Relaxed structures: R-3m RbYS2(10-14) on P63/mmc MoSe2(0001)

3 cells of RbYS2(10-14) on 11 of MoSe2(0001), with [20-2-1] along [5-4-10]; the film is strained by +0.7% and −4.5% in the plane and +1.0% along its normal. The learned potential PET-MAD placed the film on the substrate, for up to three pairs of terminations. DFT then relaxed up to 6 Å on each side of the interface, with the rest of the substrate held and the rest of the film rigid, and the same atoms of each slab alone.

The interface (44 Mo, 21 Rb, 42 S, 88 Se and 21 Y atoms), relaxed in r2SCAN+rVV10:
216
Lattice="-1.655 8.5995 0 -11.5849 -2.8665 0 0 0 60.48" pbc="T T F"
Se -9.925 -1.911 7.778
Se -11.58 0.955 7.778
Se -8.27 0.955 7.778
Se -4.96 0.955 7.778
Se -1.65 0.955 7.778
Se -9.925 3.822 7.778
Se -6.615 3.822 7.778
Se -3.305 3.822 7.778
Se -8.27 6.688 7.778
Se -4.96 6.688 7.778
Se -1.65 6.688 7.778
Mo -11.582 -0.956 9.433
Mo -8.272 -0.956 9.433
Mo -4.962 -0.956 9.433
Mo -9.927 1.91 9.433
Mo -6.617 1.91 9.433
Mo -3.307 1.91 9.433
Mo -11.582 4.777 9.433
Mo -8.272 4.777 9.433
Mo -4.962 4.777 9.433
Mo -1.652 4.777 9.433
Mo -3.307 7.643 9.433
Se -9.928 -1.912 11.082
Se -11.582 0.954 11.082
Se -8.273 0.954 11.082
Se -4.963 0.954 11.082
Se -1.653 0.954 11.082
Se -9.928 3.821 11.082
Se -6.617 3.821 11.082
Se -3.308 3.821 11.082
Se -8.273 6.687 11.082
Se -4.963 6.687 11.082
Se -1.653 6.687 11.082
Se -11.585 -0.955 14.367
Se -8.275 -0.956 14.367
Se -4.965 -0.955 14.367
Se -9.93 1.911 14.367
Se -6.62 1.911 14.367
Se -3.31 1.911 14.367
Se -11.585 4.777 14.367
Se -8.275 4.778 14.367
Se -4.965 4.777 14.367
Se -1.655 4.777 14.367
Se -3.31 7.644 14.367
Mo -9.93 -1.911 16.026
Mo -11.585 0.956 16.026
Mo -8.275 0.956 16.026
Mo -4.965 0.956 16.026
Mo -1.655 0.956 16.026
Mo -9.93 3.822 16.026
Mo -6.62 3.822 16.026
Mo -3.31 3.822 16.026
Mo -8.275 6.689 16.026
Mo -4.965 6.689 16.026
Mo -1.655 6.689 16.026
Se -11.585 -0.955 17.685
Se -8.275 -0.956 17.685
Se -4.965 -0.955 17.685
Se -9.93 1.911 17.685
Se -6.62 1.911 17.685
Se -3.31 1.911 17.685
Se -11.585 4.777 17.685
Se -8.275 4.778 17.685
Se -4.965 4.777 17.685
Se -1.655 4.777 17.685
Se -3.31 7.644 17.685
Se -9.93 -1.911 20.93
Se -11.585 0.956 20.93
Se -8.275 0.956 20.93
Se -4.965 0.956 20.93
Se -1.655 0.956 20.93
Se -9.93 3.822 20.93
Se -6.62 3.822 20.93
Se -3.31 3.822 20.93
Se -8.275 6.689 20.93
Se -4.965 6.689 20.93
Se -1.655 6.689 20.93
Mo -11.585 -0.955 22.589
Mo -8.275 -0.956 22.589
Mo -4.965 -0.955 22.589
Mo -9.93 1.911 22.589
Mo -6.62 1.911 22.589
Mo -3.31 1.911 22.589
Mo -11.585 4.777 22.589
Mo -8.275 4.778 22.589
Mo -4.965 4.777 22.589
Mo -1.655 4.777 22.589
Mo -3.31 7.644 22.589
Se -9.93 -1.911 24.248
Se -11.585 0.956 24.248
Se -8.275 0.956 24.248
Se -4.965 0.956 24.248
Se -1.655 0.956 24.248
Se -9.93 3.822 24.248
Se -6.62 3.822 24.248
Se -3.31 3.822 24.248
Se -8.275 6.689 24.248
Se -4.965 6.689 24.248
Se -1.655 6.689 24.248
Se -11.59 -0.958 27.506
Se -8.272 -0.959 27.489
Se -4.955 -0.95 27.508
Se -9.934 1.909 27.484
Se -6.61 1.916 27.502
Se -3.305 1.916 27.524
Se -11.586 4.778 27.489
Se -8.265 4.786 27.49
Se -4.96 4.789 27.515
Se -1.666 4.777 27.507
Se -3.308 7.651 27.514
Mo -8.279 0.954 29.138
Mo -9.923 3.825 29.134
Mo -9.925 -1.914 29.151
Mo -11.587 0.961 29.152
Mo -4.965 0.954 29.168
Mo -1.648 0.955 29.178
Mo -6.623 3.832 29.157
Mo -3.315 3.832 29.178
Mo -8.273 6.693 29.154
Mo -4.962 6.697 29.175
Mo -1.646 6.689 29.157
Se -8.274 -0.955 30.8
Se -4.972 -0.958 30.828
Se -11.562 -0.946 30.811
Se -9.927 1.92 30.793
Se -6.639 1.915 30.799
Se -3.313 1.915 30.828
Se -11.562 4.774 30.804
Se -8.282 4.785 30.809
Se -4.982 4.788 30.834
Se -1.651 4.783 30.826
Se -3.29 7.638 30.828
Rb -9.242 0.406 33.978
Rb -5.363 1.357 33.996
Rb -1.526 2.323 33.981
S -8.539 6.893 34.033
S -10.762 -2.645 34.056
S -3.041 -0.752 34.051
S -11.608 2.422 34.489
S -7.749 3.363 34.491
S -3.875 4.324 34.508
Y -10.089 4.732 34.454
Y -6.221 5.67 34.453
Y -2.366 6.641 34.462
S -10.087 4.686 37.105
S -6.228 5.638 37.106
S -2.364 6.598 37.111
Rb -6.92 -0.912 37.243
Rb -10.783 -1.868 37.258
Rb -3.058 0.045 37.251
Y -11.61 2.364 37.256
Y -7.749 3.318 37.256
Y -3.887 4.275 37.262
S -9.283 1.059 37.489
S -5.421 2.015 37.491
S -1.558 2.972 37.49
S -11.634 2.46 40.032
S -7.772 3.416 40.032
S -3.911 4.371 40.032
Y -9.311 1.124 40.275
Y -5.45 2.08 40.275
Y -1.588 3.035 40.275
Rb -10.137 5.425 40.275
Rb -6.275 6.38 40.275
Rb -2.414 7.336 40.275
S -10.849 -1.167 40.518
S -6.987 -0.212 40.518
S -3.126 0.744 40.518
S -9.364 1.174 43.049
S -5.502 2.129 43.049
S -1.641 3.085 43.049
Y -10.903 -1.118 43.292
Y -7.041 -0.162 43.292
Y -3.179 0.793 43.292
Rb -11.728 3.183 43.292
Rb -7.867 4.138 43.292
Rb -4.005 5.094 43.292
S -10.233 6.146 43.535
S -6.372 7.101 43.535
S -2.51 8.057 43.535
S -10.955 -1.068 46.066
S -7.093 -0.112 46.066
S -3.232 0.843 46.066
Rb -9.458 1.896 46.309
Rb -5.596 2.852 46.309
Rb -1.735 3.807 46.309
Y -10.287 6.195 46.309
Y -6.426 7.151 46.309
Y -2.564 8.106 46.309
S -11.825 3.904 46.552
S -7.963 4.86 46.552
S -4.101 5.815 46.552
S -10.31 6.252 49.098
S -6.449 7.207 49.098
S -2.587 8.162 49.098
Y -11.846 3.996 49.33
Y -7.985 4.951 49.33
Y -4.123 5.907 49.33
Rb -11.014 -0.382 49.358
Rb -7.153 0.573 49.358
Rb -3.291 1.529 49.358
S -9.507 2.621 49.457
S -5.645 3.577 49.457
S -1.783 4.532 49.457
Y -9.507 2.556 52.103
Y -5.646 3.511 52.103
S -11.845 3.933 52.101
Y -1.784 4.467 52.103
S -7.984 4.888 52.101
S -4.122 5.844 52.101
S -11.054 0.405 52.576
S -7.193 1.361 52.576
S -3.331 2.316 52.576
Rb -8.681 -1.684 52.67
Rb -4.82 -0.729 52.67
Rb -0.958 0.227 52.67

The strained slab of R-3m RbYS2(10-14) alone (21 Rb, 42 S and 21 Y atoms), relaxed in r2SCAN+rVV10:
84
Lattice="-1.655 8.5995 0 -11.5849 -2.8665 0 0 0 32" pbc="T T F"
Rb -9.256 0.422 6.636
Rb -5.397 1.375 6.639
Rb -1.534 2.331 6.623
S -10.757 -2.631 6.724
S -6.895 -1.676 6.724
S -3.033 -0.721 6.721
S -11.617 2.444 7.196
S -7.755 3.399 7.197
S -3.893 4.354 7.197
Y -10.095 4.77 7.196
Y -6.232 5.725 7.197
Y -2.371 6.681 7.197
S -10.095 4.708 9.835
S -6.233 5.664 9.835
S -2.371 6.619 9.835
Rb -10.789 -1.839 9.947
Rb -6.931 -0.887 9.949
Rb -3.066 0.072 9.945
Y -11.617 2.38 9.97
Y -7.755 3.335 9.971
Y -3.893 4.29 9.97
S -9.289 1.081 10.192
S -5.428 2.036 10.193
S -1.565 2.992 10.193
S -11.637 2.474 12.744
S -7.775 3.429 12.744
S -3.914 4.385 12.744
Y -9.314 1.138 12.986
Y -5.453 2.093 12.986
Y -1.591 3.049 12.986
Rb -10.14 5.438 12.987
Rb -6.278 6.394 12.987
Rb -2.417 7.349 12.987
S -10.852 -1.154 13.229
S -6.99 -0.198 13.229
S -3.128 0.757 13.229
S -9.367 1.187 15.761
S -5.505 2.143 15.761
S -1.643 3.099 15.761
Y -10.905 -1.104 16.003
Y -7.044 -0.149 16.003
Y -3.182 0.807 16.003
Rb -11.731 3.196 16.004
Rb -7.869 4.152 16.004
Rb -4.008 5.107 16.004
S -10.236 6.159 16.246
S -6.375 7.115 16.246
S -2.513 8.07 16.246
S -10.958 -1.054 18.778
S -7.096 -0.099 18.778
S -3.235 0.857 18.778
Rb -9.461 1.91 19.021
Rb -5.599 2.865 19.021
Rb -1.738 3.821 19.021
Y -10.29 6.209 19.02
Y -6.429 7.164 19.02
Y -2.567 8.12 19.02
S -11.828 3.918 19.263
S -7.966 4.873 19.263
S -4.104 5.829 19.263
S -10.313 6.265 21.809
S -6.452 7.221 21.809
S -2.59 8.176 21.809
Y -11.849 4.009 22.041
Y -7.988 4.965 22.041
Y -4.126 5.92 22.041
Rb -11.017 -0.369 22.07
Rb -7.156 0.586 22.07
Rb -3.294 1.542 22.07
S -9.509 2.635 22.169
S -5.648 3.59 22.169
S -1.786 4.546 22.169
Y -9.51 2.569 24.815
Y -5.649 3.525 24.815
S -11.848 3.946 24.813
Y -1.787 4.48 24.815
S -7.987 4.902 24.813
S -4.125 5.857 24.813
S -11.057 0.419 25.287
S -7.196 1.374 25.287
S -3.334 2.33 25.287
Rb -8.684 -1.671 25.382
Rb -4.822 -0.715 25.382
Rb -0.961 0.24 25.382
